Relaxed structures from a DFT study of the reaction GaCH3* → Ga* + CH3* (decomposition of an adsorbed fragment; the group's CH3 moves to a surface Ge atom that is two bonds from its site) bridging the two atoms of one dimer (Ge and Ge) on otherwise clean Si(001)-2×1, with its top layer of Ge

They can include metastable forms and reference structures, such as a clean host or a free molecule. Learned potentials proposed many of the starting structures, and made any amorphous part.

A slab (CGaGe16H35Si96), relaxed in r2SCAN+rVV10 with the first 64 atoms held:
149
Lattice="15.3748 0 0 0 15.3748 0 0 0 25" pbc="T T F"
H 1.922 0.789 6
H 5.766 0.789 6
H 9.609 0.789 6
H 13.453 0.789 6
H 1.922 3.055 6
H 5.766 3.055 6
H 9.609 3.055 6
H 13.453 3.055 6
H 1.922 4.633 6
H 5.766 4.633 6
H 9.609 4.633 6
H 13.453 4.633 6
H 1.922 6.899 6
H 5.766 6.899 6
H 9.609 6.899 6
H 13.453 6.899 6
H 1.922 8.476 6
H 5.766 8.476 6
H 9.609 8.476 6
H 13.453 8.476 6
H 1.922 10.742 6
H 5.766 10.742 6
H 9.609 10.742 6
H 13.453 10.742 6
H 1.922 12.32 6
H 5.766 12.32 6
H 9.609 12.32 6
H 13.453 12.32 6
H 1.922 14.586 6
H 5.766 14.586 6
H 9.609 14.586 6
H 13.453 14.586 6
Si 1.922 1.922 6.968
Si 5.766 1.922 6.968
Si 9.609 1.922 6.968
Si 13.453 1.922 6.968
Si 1.922 5.766 6.968
Si 5.766 5.766 6.968
Si 9.609 5.766 6.968
Si 13.453 5.766 6.968
Si 1.922 9.609 6.968
Si 5.766 9.609 6.968
Si 9.609 9.609 6.968
Si 13.453 9.609 6.968
Si 1.922 13.453 6.968
Si 5.766 13.453 6.968
Si 9.609 13.453 6.968
Si 13.453 13.453 6.968
Si 0 1.922 8.327
Si 3.844 1.922 8.327
Si 7.687 1.922 8.327
Si 11.531 1.922 8.327
Si 0 5.766 8.327
Si 3.844 5.766 8.327
Si 7.687 5.766 8.327
Si 11.531 5.766 8.327
Si 0 9.609 8.327
Si 3.844 9.609 8.327
Si 7.687 9.609 8.327
Si 11.531 9.609 8.327
Si 0 13.453 8.327
Si 3.844 13.453 8.327
Si 7.687 13.453 8.327
Si 11.531 13.453 8.327
Si 3.862 0 9.687
Si 7.642 0 9.689
Si 11.544 0 9.686
Si 15.324 0 9.685
Si 3.892 3.843 9.683
Si 7.672 3.841 9.677
Si 11.578 3.843 9.683
Si 15.36 3.843 9.683
Si 3.858 7.687 9.686
Si 7.641 7.687 9.685
Si 11.551 7.687 9.681
Si 15.322 7.687 9.687
Si 3.891 11.532 9.682
Si 7.672 11.534 9.677
Si 11.578 11.531 9.683
Si 15.36 11.532 9.683
Si 1.901 0 10.964
Si 9.591 0 10.975
Si 1.944 3.844 10.964
Si 9.624 3.851 10.957
Si 1.898 7.687 10.965
Si 9.595 7.687 10.961
Si 1.943 11.531 10.964
Si 9.623 11.524 10.957
Si 5.747 0 11.126
Si 13.428 -0.001 11.121
Si 5.79 3.838 11.112
Si 13.475 3.84 11.116
Si 5.747 7.687 11.12
Si 13.427 7.687 11.127
Si 5.789 11.538 11.111
Si 13.475 11.535 11.115
Si 1.925 1.922 12.3
Si 9.62 1.932 12.301
Si 1.919 5.765 12.301
Si 9.633 5.772 12.292
Si 1.918 9.609 12.301
Si 9.631 9.603 12.291
Si 9.62 13.442 12.303
Si 1.925 13.453 12.3
Si 5.773 1.925 12.521
Si 13.455 1.921 12.516
Si 5.763 5.757 12.508
Si 13.439 5.754 12.517
Si 5.759 9.618 12.505
Si 13.44 9.621 12.514
Si 5.773 13.45 12.52
Si 13.455 13.453 12.516
Si 0.077 1.791 13.792
Si 7.775 1.799 13.797
Si 3.774 2.054 13.794
Si 11.465 2.052 13.802
Si 3.77 5.637 13.793
Si 11.428 5.651 13.789
Si 7.778 5.833 13.765
Si 0.064 5.89 13.788
Si 0.063 9.481 13.788
Si 7.772 9.542 13.761
Si 3.769 9.742 13.793
Si 11.428 9.721 13.784
Si 3.774 13.325 13.793
Si 11.466 13.321 13.805
Si 0.077 13.58 13.792
Si 7.773 13.576 13.798
Ge 2.913 0.002 14.602
Ge 10.601 -0.001 14.605
Ge 0.933 3.844 14.602
Ge 8.678 3.822 14.632
Ge 2.91 7.689 14.604
Ge 0.933 11.527 14.603
Ge 8.675 11.551 14.63
Ge 11.28 7.687 15.007
Ge 7.949 7.69 15.258
Ge 8.22 0 15.402
Ge 3.316 3.845 15.407
Ge 11.06 3.858 15.415
Ge 0.517 7.685 15.4
Ge 3.317 11.533 15.407
Ge 11.057 11.51 15.412
Ge 0.531 15.373 15.405
Ga 9.834 7.768 16.864
C 9.702 7.934 18.791
H 9.747 8.996 19.042
H 8.759 7.526 19.149
H 10.539 7.428 19.269

A slab (CGaGe16H35Si96), relaxed in r2SCAN+rVV10 with the first 64 atoms held:
149
Lattice="15.3748 0 0 0 15.3748 0 0 0 25" pbc="T T F"
H 1.922 0.789 6
H 5.766 0.789 6
H 9.609 0.789 6
H 13.453 0.789 6
H 1.922 3.055 6
H 5.766 3.055 6
H 9.609 3.055 6
H 13.453 3.055 6
H 1.922 4.633 6
H 5.766 4.633 6
H 9.609 4.633 6
H 13.453 4.633 6
H 1.922 6.899 6
H 5.766 6.899 6
H 9.609 6.899 6
H 13.453 6.899 6
H 1.922 8.476 6
H 5.766 8.476 6
H 9.609 8.476 6
H 13.453 8.476 6
H 1.922 10.742 6
H 5.766 10.742 6
H 9.609 10.742 6
H 13.453 10.742 6
H 1.922 12.32 6
H 5.766 12.32 6
H 9.609 12.32 6
H 13.453 12.32 6
H 1.922 14.586 6
H 5.766 14.586 6
H 9.609 14.586 6
H 13.453 14.586 6
Si 1.922 1.922 6.968
Si 5.766 1.922 6.968
Si 9.609 1.922 6.968
Si 13.453 1.922 6.968
Si 1.922 5.766 6.968
Si 5.766 5.766 6.968
Si 9.609 5.766 6.968
Si 13.453 5.766 6.968
Si 1.922 9.609 6.968
Si 5.766 9.609 6.968
Si 9.609 9.609 6.968
Si 13.453 9.609 6.968
Si 1.922 13.453 6.968
Si 5.766 13.453 6.968
Si 9.609 13.453 6.968
Si 13.453 13.453 6.968
Si 0 1.922 8.327
Si 3.844 1.922 8.327
Si 7.687 1.922 8.327
Si 11.531 1.922 8.327
Si 0 5.766 8.327
Si 3.844 5.766 8.327
Si 7.687 5.766 8.327
Si 11.531 5.766 8.327
Si 0 9.609 8.327
Si 3.844 9.609 8.327
Si 7.687 9.609 8.327
Si 11.531 9.609 8.327
Si 0 13.453 8.327
Si 3.844 13.453 8.327
Si 7.687 13.453 8.327
Si 11.531 13.453 8.327
Si 3.861 0 9.687
Si 7.641 0 9.688
Si 11.545 0 9.685
Si 15.324 0 9.685
Si 3.892 3.843 9.683
Si 7.672 3.841 9.677
Si 11.579 3.843 9.683
Si 15.36 3.843 9.683
Si 3.859 7.687 9.686
Si 7.642 7.687 9.686
Si 11.55 7.687 9.682
Si 15.322 7.687 9.687
Si 3.891 11.532 9.682
Si 7.672 11.534 9.678
Si 11.577 11.531 9.683
Si 15.36 11.532 9.683
Si 1.901 0.001 10.963
Si 9.59 -0.001 10.974
Si 1.944 3.845 10.964
Si 9.624 3.852 10.957
Si 1.898 7.688 10.965
Si 9.595 7.687 10.962
Si 1.943 11.532 10.964
Si 9.624 11.522 10.958
Si 5.747 0 11.126
Si 13.429 -0.001 11.121
Si 5.791 3.84 11.112
Si 13.475 3.84 11.116
Si 5.747 7.687 11.121
Si 13.427 7.686 11.128
Si 5.789 11.537 11.11
Si 13.475 11.534 11.115
Si 1.925 1.923 12.3
Si 9.62 1.932 12.299
Si 1.919 5.766 12.302
Si 9.634 5.772 12.294
Si 1.919 9.611 12.301
Si 9.631 9.601 12.294
Si 9.62 13.442 12.303
Si 1.925 13.454 12.3
Si 5.773 1.926 12.52
Si 13.456 1.921 12.516
Si 5.765 5.759 12.509
Si 13.44 5.753 12.517
Si 5.76 9.619 12.505
Si 13.44 9.62 12.515
Si 5.773 13.45 12.519
Si 13.455 13.452 12.516
Si 0.077 1.792 13.793
Si 7.776 1.801 13.795
Si 3.774 2.053 13.793
Si 11.465 2.05 13.8
Si 3.771 5.636 13.793
Si 11.429 5.651 13.79
Si 7.778 5.839 13.769
Si 0.064 5.89 13.789
Si 0.064 9.48 13.789
Si 7.771 9.54 13.764
Si 3.769 9.74 13.792
Si 11.429 9.717 13.786
Si 3.775 13.323 13.793
Si 11.465 13.319 13.805
Si 0.077 13.579 13.791
Si 7.773 13.575 13.798
Ge 2.913 0 14.6
Ge 0.932 3.844 14.604
Ge 8.68 3.826 14.629
Ge 2.909 7.688 14.604
Ge 0.933 11.526 14.602
Ge 8.674 11.55 14.63
Ge 10.6 15.372 14.601
Ge 11.3 7.684 15.016
Ge 7.929 7.692 15.271
Ge 8.22 0.002 15.399
Ge 3.316 3.844 15.407
Ge 11.061 3.856 15.414
Ge 0.517 7.685 15.401
Ge 3.317 11.531 15.407
Ge 11.057 11.509 15.412
Ge 0.53 15.372 15.404
Ga 9.835 7.784 16.857
C 9.701 7.976 18.781
H 9.737 9.041 19.017
H 8.76 7.565 19.144
H 10.541 7.483 19.267

A slab (CGaGe16H37Si96), relaxed in r2SCAN+rVV10 with the first 64 atoms held:
151
Lattice="15.3748 0 0 0 15.3748 0 0 0 25" pbc="T T F"
H 1.922 0.789 6
H 5.766 0.789 6
H 9.609 0.789 6
H 13.453 0.789 6
H 1.922 3.055 6
H 5.766 3.055 6
H 9.609 3.055 6
H 13.453 3.055 6
H 1.922 4.633 6
H 5.766 4.633 6
H 9.609 4.633 6
H 13.453 4.633 6
H 1.922 6.899 6
H 5.766 6.899 6
H 9.609 6.899 6
H 13.453 6.899 6
H 1.922 8.476 6
H 5.766 8.476 6
H 9.609 8.476 6
H 13.453 8.476 6
H 1.922 10.742 6
H 5.766 10.742 6
H 9.609 10.742 6
H 13.453 10.742 6
H 1.922 12.32 6
H 5.766 12.32 6
H 9.609 12.32 6
H 13.453 12.32 6
H 1.922 14.586 6
H 5.766 14.586 6
H 9.609 14.586 6
H 13.453 14.586 6
Si 1.922 1.922 6.968
Si 5.766 1.922 6.968
Si 9.609 1.922 6.968
Si 13.453 1.922 6.968
Si 1.922 5.766 6.968
Si 5.766 5.766 6.968
Si 9.609 5.766 6.968
Si 13.453 5.766 6.968
Si 1.922 9.609 6.968
Si 5.766 9.609 6.968
Si 9.609 9.609 6.968
Si 13.453 9.609 6.968
Si 1.922 13.453 6.968
Si 5.766 13.453 6.968
Si 9.609 13.453 6.968
Si 13.453 13.453 6.968
Si 0 1.922 8.327
Si 3.844 1.922 8.327
Si 7.687 1.922 8.327
Si 11.531 1.922 8.327
Si 0 5.766 8.327
Si 3.844 5.766 8.327
Si 7.687 5.766 8.327
Si 11.531 5.766 8.327
Si 0 9.609 8.327
Si 3.844 9.609 8.327
Si 7.687 9.609 8.327
Si 11.531 9.609 8.327
Si 0 13.453 8.327
Si 3.844 13.453 8.327
Si 7.687 13.453 8.327
Si 11.531 13.453 8.327
Si 3.858 0 9.686
Si 7.636 0 9.686
Si 11.541 0 9.687
Si 15.321 0 9.686
Si 3.887 3.839 9.676
Si 7.686 3.845 9.69
Si 11.569 3.847 9.694
Si 15.364 3.84 9.678
Si 3.855 7.687 9.682
Si 7.638 7.687 9.679
Si 11.556 7.687 9.678
Si 15.324 7.687 9.683
Si 3.887 11.536 9.676
Si 7.687 11.53 9.69
Si 11.569 11.528 9.694
Si 15.364 11.535 9.678
Si 9.594 7.687 10.944
Si 1.898 0.001 10.963
Si 9.583 0 10.972
Si 1.943 3.844 10.964
Si 9.629 3.877 11.009
Si 1.898 7.688 10.963
Si 1.943 11.533 10.963
Si 9.629 11.498 11.009
Si 5.742 0 11.124
Si 13.425 -0.001 11.125
Si 5.784 3.825 11.093
Si 13.482 3.834 11.104
Si 5.743 7.687 11.109
Si 13.435 7.687 11.123
Si 5.784 11.55 11.092
Si 13.482 11.54 11.104
Si 1.921 1.922 12.299
Si 9.615 1.928 12.312
Si 1.919 5.766 12.301
Si 9.646 5.826 12.34
Si 9.645 9.549 12.34
Si 1.919 9.611 12.3
Si 9.614 13.448 12.315
Si 1.921 13.455 12.299
Si 5.766 1.923 12.518
Si 13.455 1.923 12.517
Si 5.742 5.74 12.473
Si 13.455 5.741 12.495
Si 5.74 9.635 12.47
Si 13.456 9.632 12.495
Si 13.454 13.449 12.518
Si 5.766 13.452 12.517
Si 7.729 5.817 13.738
Si 7.727 9.559 13.734
Si 0.075 1.791 13.795
Si 7.762 1.786 13.804
Si 11.462 2.046 13.806
Si 3.769 2.053 13.792
Si 3.774 5.631 13.782
Si 11.484 5.704 13.796
Si 0.066 5.892 13.786
Si 0.066 9.477 13.787
Si 3.774 9.744 13.782
Si 11.484 9.667 13.794
Si 3.77 13.323 13.792
Si 11.462 13.324 13.809
Si 0.076 13.577 13.793
Si 7.76 13.59 13.805
Ge 2.908 0 14.6
Ge 10.603 -0.001 14.622
Ge 0.932 3.846 14.602
Ge 8.672 3.81 14.618
Ge 2.93 7.688 14.589
Ge 0.934 11.523 14.6
Ge 8.665 11.564 14.62
Ge 11.609 7.684 15.124
Ge 7.74 7.688 15.228
Ge 8.212 0.001 15.419
Ge 3.316 3.847 15.404
Ge 11.049 3.875 15.382
Ge 0.537 7.684 15.398
Ge 3.319 11.529 15.403
Ge 11.045 11.494 15.381
Ge 0.527 15.371 15.406
H 12.979 7.69 15.839
H 6.345 7.692 15.894
Ga 9.733 7.752 16.63
C 9.637 7.939 18.57
H 9.671 9.007 18.802
H 8.709 7.531 18.967
H 10.49 7.461 19.052

A slab (CGaGe16H35Si96), relaxed in r2SCAN+rVV10 with the first 64 atoms held:
149
Lattice="15.3748 0 0 0 15.3748 0 0 0 25" pbc="T T F"
H 1.922 0.789 6
H 5.766 0.789 6
H 9.609 0.789 6
H 13.453 0.789 6
H 1.922 3.055 6
H 5.766 3.055 6
H 9.609 3.055 6
H 13.453 3.055 6
H 1.922 4.633 6
H 5.766 4.633 6
H 9.609 4.633 6
H 13.453 4.633 6
H 1.922 6.899 6
H 5.766 6.899 6
H 9.609 6.899 6
H 13.453 6.899 6
H 1.922 8.476 6
H 5.766 8.476 6
H 9.609 8.476 6
H 13.453 8.476 6
H 1.922 10.742 6
H 5.766 10.742 6
H 9.609 10.742 6
H 13.453 10.742 6
H 1.922 12.32 6
H 5.766 12.32 6
H 9.609 12.32 6
H 13.453 12.32 6
H 1.922 14.586 6
H 5.766 14.586 6
H 9.609 14.586 6
H 13.453 14.586 6
Si 1.922 1.922 6.968
Si 5.766 1.922 6.968
Si 9.609 1.922 6.968
Si 13.453 1.922 6.968
Si 1.922 5.766 6.968
Si 5.766 5.766 6.968
Si 9.609 5.766 6.968
Si 13.453 5.766 6.968
Si 1.922 9.609 6.968
Si 5.766 9.609 6.968
Si 9.609 9.609 6.968
Si 13.453 9.609 6.968
Si 1.922 13.453 6.968
Si 5.766 13.453 6.968
Si 9.609 13.453 6.968
Si 13.453 13.453 6.968
Si 0 1.922 8.327
Si 3.844 1.922 8.327
Si 7.687 1.922 8.327
Si 11.531 1.922 8.327
Si 0 5.766 8.327
Si 3.844 5.766 8.327
Si 7.687 5.766 8.327
Si 11.531 5.766 8.327
Si 0 9.609 8.327
Si 3.844 9.609 8.327
Si 7.687 9.609 8.327
Si 11.531 9.609 8.327
Si 0 13.453 8.327
Si 3.844 13.453 8.327
Si 7.687 13.453 8.327
Si 11.531 13.453 8.327
Si 3.861 0 9.686
Si 7.642 0 9.688
Si 11.545 0 9.685
Si 15.324 0 9.685
Si 3.893 3.843 9.684
Si 7.671 3.841 9.677
Si 11.58 3.843 9.682
Si 15.36 3.844 9.684
Si 3.858 7.687 9.687
Si 7.642 7.687 9.686
Si 11.549 7.687 9.683
Si 15.32 7.687 9.688
Si 3.891 11.532 9.682
Si 7.671 11.534 9.677
Si 11.578 11.532 9.682
Si 15.36 11.532 9.683
Si 1.901 0 10.963
Si 9.591 -0.001 10.973
Si 1.944 3.844 10.964
Si 9.624 3.848 10.953
Si 1.897 7.687 10.965
Si 9.594 7.687 10.965
Si 1.943 11.531 10.964
Si 9.623 11.525 10.955
Si 5.747 0.001 11.125
Si 13.428 -0.001 11.121
Si 5.792 3.841 11.114
Si 13.475 3.842 11.117
Si 5.747 7.687 11.12
Si 13.426 7.686 11.129
Si 5.789 11.537 11.11
Si 13.475 11.533 11.115
Si 1.926 1.922 12.299
Si 9.62 1.931 12.298
Si 1.92 5.765 12.303
Si 9.634 5.765 12.29
Si 1.918 9.61 12.302
Si 9.631 9.607 12.291
Si 9.62 13.443 12.301
Si 1.926 13.453 12.299
Si 5.774 1.926 12.52
Si 13.456 1.921 12.515
Si 5.768 5.761 12.512
Si 13.438 5.755 12.521
Si 5.76 9.617 12.504
Si 13.44 9.621 12.516
Si 5.773 13.451 12.518
Si 13.455 13.451 12.516
Si 0.077 1.792 13.791
Si 7.776 1.799 13.795
Si 3.775 2.054 13.793
Si 11.464 2.05 13.8
Si 3.773 5.638 13.793
Si 11.425 5.644 13.789
Si 7.785 5.833 13.769
Si 0.064 5.892 13.791
Si 0.063 9.481 13.791
Si 7.771 9.541 13.761
Si 3.77 9.74 13.792
Si 11.428 9.722 13.78
Si 3.775 13.325 13.792
Si 11.465 13.319 13.805
Si 0.077 13.579 13.791
Si 7.773 13.576 13.795
Ge 2.913 0.002 14.601
Ge 0.934 3.845 14.602
Ge 8.679 3.82 14.635
Ge 2.91 7.689 14.605
Ge 0.935 11.527 14.602
Ge 8.669 11.55 14.628
Ge 10.598 15.373 14.601
Ge 11.237 7.684 14.987
Ge 8.013 7.691 15.247
Ge 8.219 0 15.399
Ge 3.318 3.845 15.406
Ge 11.06 3.853 15.416
Ge 0.518 7.686 15.403
Ge 3.32 11.532 15.405
Ge 11.052 11.509 15.41
Ge 0.53 15.373 15.404
Ga 9.87 7.848 16.889
C 9.691 8.166 18.793
H 9.689 9.247 18.95
H 8.754 7.753 19.162
H 10.533 7.736 19.332

A slab (CGaGe16H35Si96), relaxed in r2SCAN+rVV10 with the first 64 atoms held:
149
Lattice="15.3748 0 0 0 15.3748 0 0 0 25" pbc="T T F"
H 1.922 0.789 6
H 5.766 0.789 6
H 9.609 0.789 6
H 13.453 0.789 6
H 1.922 3.055 6
H 5.766 3.055 6
H 9.609 3.055 6
H 13.453 3.055 6
H 1.922 4.633 6
H 5.766 4.633 6
H 9.609 4.633 6
H 13.453 4.633 6
H 1.922 6.899 6
H 5.766 6.899 6
H 9.609 6.899 6
H 13.453 6.899 6
H 1.922 8.476 6
H 5.766 8.476 6
H 9.609 8.476 6
H 13.453 8.476 6
H 1.922 10.742 6
H 5.766 10.742 6
H 9.609 10.742 6
H 13.453 10.742 6
H 1.922 12.32 6
H 5.766 12.32 6
H 9.609 12.32 6
H 13.453 12.32 6
H 1.922 14.586 6
H 5.766 14.586 6
H 9.609 14.586 6
H 13.453 14.586 6
Si 1.922 1.922 6.968
Si 5.766 1.922 6.968
Si 9.609 1.922 6.968
Si 13.453 1.922 6.968
Si 1.922 5.766 6.968
Si 5.766 5.766 6.968
Si 9.609 5.766 6.968
Si 13.453 5.766 6.968
Si 1.922 9.609 6.968
Si 5.766 9.609 6.968
Si 9.609 9.609 6.968
Si 13.453 9.609 6.968
Si 1.922 13.453 6.968
Si 5.766 13.453 6.968
Si 9.609 13.453 6.968
Si 13.453 13.453 6.968
Si 0 1.922 8.327
Si 3.844 1.922 8.327
Si 7.687 1.922 8.327
Si 11.531 1.922 8.327
Si 0 5.766 8.327
Si 3.844 5.766 8.327
Si 7.687 5.766 8.327
Si 11.531 5.766 8.327
Si 0 9.609 8.327
Si 3.844 9.609 8.327
Si 7.687 9.609 8.327
Si 11.531 9.609 8.327
Si 0 13.453 8.327
Si 3.844 13.453 8.327
Si 7.687 13.453 8.327
Si 11.531 13.453 8.327
Si 3.861 0 9.686
Si 7.641 0 9.688
Si 11.545 0 9.685
Si 15.324 0 9.685
Si 3.893 3.843 9.684
Si 7.671 3.84 9.676
Si 11.58 3.842 9.682
Si 15.36 3.844 9.684
Si 3.859 7.687 9.687
Si 7.643 7.687 9.686
Si 11.549 7.687 9.683
Si 15.321 7.687 9.688
Si 3.892 11.532 9.683
Si 7.671 11.534 9.676
Si 11.578 11.532 9.682
Si 15.36 11.531 9.683
Si 1.901 0 10.963
Si 9.591 -0.001 10.973
Si 1.944 3.844 10.964
Si 9.624 3.846 10.951
Si 1.898 7.687 10.965
Si 9.594 7.687 10.966
Si 1.943 11.531 10.964
Si 9.623 11.527 10.954
Si 5.747 0.001 11.125
Si 13.428 -0.001 11.121
Si 5.792 3.841 11.114
Si 13.474 3.842 11.118
Si 5.748 7.687 11.12
Si 13.426 7.686 11.129
Si 5.79 11.537 11.111
Si 13.475 11.533 11.116
Si 1.925 1.922 12.3
Si 9.62 1.93 12.299
Si 1.92 5.765 12.303
Si 9.634 5.763 12.288
Si 1.918 9.609 12.302
Si 9.631 9.609 12.289
Si 9.62 13.443 12.302
Si 1.925 13.453 12.299
Si 5.774 1.926 12.52
Si 13.455 1.921 12.516
Si 5.767 5.761 12.512
Si 13.438 5.756 12.521
Si 5.761 9.617 12.506
Si 13.44 9.619 12.517
Si 5.773 13.45 12.519
Si 13.455 13.452 12.516
Si 0.077 1.792 13.792
Si 7.775 1.799 13.796
Si 3.775 2.054 13.793
Si 11.464 2.05 13.8
Si 3.772 5.639 13.793
Si 11.423 5.641 13.786
Si 7.786 5.831 13.766
Si 0.064 5.892 13.791
Si 0.063 9.48 13.791
Si 7.774 9.543 13.76
Si 3.77 9.741 13.793
Si 11.426 9.726 13.78
Si 3.774 13.325 13.792
Si 11.465 13.32 13.804
Si 0.077 13.58 13.791
Si 7.773 13.576 13.796
Ge 2.913 0.002 14.601
Ge 0.934 3.845 14.602
Ge 8.68 3.819 14.634
Ge 2.91 7.689 14.605
Ge 0.933 11.527 14.602
Ge 8.673 11.552 14.629
Ge 10.599 15.373 14.602
Ge 11.207 7.684 14.974
Ge 8.038 7.691 15.239
Ge 8.219 0 15.4
Ge 3.317 3.845 15.405
Ge 11.061 3.853 15.416
Ge 0.519 7.686 15.404
Ge 3.317 11.533 15.406
Ge 11.055 11.511 15.411
Ge 0.531 15.373 15.404
Ga 9.877 7.826 16.901
C 9.695 8.094 18.811
H 9.711 9.169 19.003
H 8.752 7.683 19.167
H 10.531 7.633 19.336

A slab (CGaGe16H35Si96), relaxed in r2SCAN+rVV10 with the first 64 atoms held:
149
Lattice="15.3748 0 0 0 15.3748 0 0 0 25" pbc="T T F"
H 1.922 0.789 6
H 5.766 0.789 6
H 9.609 0.789 6
H 13.453 0.789 6
H 1.922 3.055 6
H 5.766 3.055 6
H 9.609 3.055 6
H 13.453 3.055 6
H 1.922 4.633 6
H 5.766 4.633 6
H 9.609 4.633 6
H 13.453 4.633 6
H 1.922 6.899 6
H 5.766 6.899 6
H 9.609 6.899 6
H 13.453 6.899 6
H 1.922 8.476 6
H 5.766 8.476 6
H 9.609 8.476 6
H 13.453 8.476 6
H 1.922 10.742 6
H 5.766 10.742 6
H 9.609 10.742 6
H 13.453 10.742 6
H 1.922 12.32 6
H 5.766 12.32 6
H 9.609 12.32 6
H 13.453 12.32 6
H 1.922 14.586 6
H 5.766 14.586 6
H 9.609 14.586 6
H 13.453 14.586 6
Si 1.922 1.922 6.968
Si 5.766 1.922 6.968
Si 9.609 1.922 6.968
Si 13.453 1.922 6.968
Si 1.922 5.766 6.968
Si 5.766 5.766 6.968
Si 9.609 5.766 6.968
Si 13.453 5.766 6.968
Si 1.922 9.609 6.968
Si 5.766 9.609 6.968
Si 9.609 9.609 6.968
Si 13.453 9.609 6.968
Si 1.922 13.453 6.968
Si 5.766 13.453 6.968
Si 9.609 13.453 6.968
Si 13.453 13.453 6.968
Si 0 1.922 8.327
Si 3.844 1.922 8.327
Si 7.687 1.922 8.327
Si 11.531 1.922 8.327
Si 0 5.766 8.327
Si 3.844 5.766 8.327
Si 7.687 5.766 8.327
Si 11.531 5.766 8.327
Si 0 9.609 8.327
Si 3.844 9.609 8.327
Si 7.687 9.609 8.327
Si 11.531 9.609 8.327
Si 0 13.453 8.327
Si 3.844 13.453 8.327
Si 7.687 13.453 8.327
Si 11.531 13.453 8.327
Si 3.866 0 9.684
Si 11.548 0.001 9.682
Si 15.329 0 9.685
Si 3.897 3.844 9.685
Si 7.68 3.845 9.688
Si 11.578 3.845 9.691
Si 15.358 3.845 9.691
Si 3.859 7.687 9.684
Si 7.633 7.683 9.68
Si 11.542 7.685 9.68
Si 15.329 7.684 9.679
Si 3.895 11.532 9.685
Si 7.66 11.537 9.674
Si 11.567 11.53 9.685
Si 15.363 11.534 9.68
Si 7.647 15.372 9.69
Si 1.906 0.002 10.962
Si 1.947 3.845 10.966
Si 9.633 3.851 10.984
Si 1.9 7.687 10.963
Si 9.584 7.672 10.955
Si 1.944 11.533 10.964
Si 9.608 11.532 10.955
Si 9.602 15.367 10.975
Si 13.43 0.006 11.118
Si 5.794 3.847 11.121
Si 13.471 3.848 11.132
Si 5.74 7.688 11.12
Si 13.435 7.672 11.104
Si 5.786 11.535 11.123
Si 13.473 11.537 11.104
Si 5.75 15.373 11.124
Si 1.924 1.922 12.301
Si 9.608 1.918 12.308
Si 1.925 5.768 12.304
Si 9.628 5.776 12.325
Si 1.916 9.61 12.3
Si 9.503 9.599 12.251
Si 9.592 13.44 12.303
Si 1.932 13.456 12.298
Si 5.772 1.924 12.516
Si 13.452 1.921 12.526
Si 5.78 5.768 12.516
Si 13.446 5.772 12.536
Si 5.77 9.608 12.515
Si 13.479 9.605 12.472
Si 5.79 13.457 12.525
Si 13.478 13.452 12.51
Si 11.407 9.632 13.589
Si 0.078 1.791 13.796
Si 7.763 1.805 13.804
Si 3.775 2.053 13.791
Si 11.455 2.064 13.806
Si 3.78 5.639 13.791
Si 11.45 5.666 13.826
Si 0.076 5.894 13.796
Si 7.772 5.92 13.804
Si 0.068 9.475 13.799
Si 7.754 9.501 13.799
Si 3.77 9.739 13.784
Si 3.784 13.326 13.788
Si 11.474 13.424 13.779
Si 7.796 13.532 13.801
Si 0.09 13.585 13.795
Ge 2.919 0.001 14.602
Ge 10.532 0.053 14.649
Ge 0.938 3.844 14.604
Ge 8.631 3.864 14.602
Ge 2.92 7.688 14.607
Ge 0.937 11.527 14.6
Ge 10.676 7.697 14.833
Ge 8.238 11.507 14.993
Ge 10.776 11.489 14.999
Ge 0.536 0.001 15.412
Ge 3.32 3.846 15.403
Ge 11.007 3.855 15.413
Ge 0.529 7.683 15.411
Ge 8.146 7.721 15.429
Ge 3.317 11.531 15.398
Ge 8.157 15.364 15.404
Ga 11.419 9.517 16.421
H 6.519 11.533 16.856
C 7.61 11.51 16.856
H 7.946 10.607 17.366
H 7.987 12.39 17.376
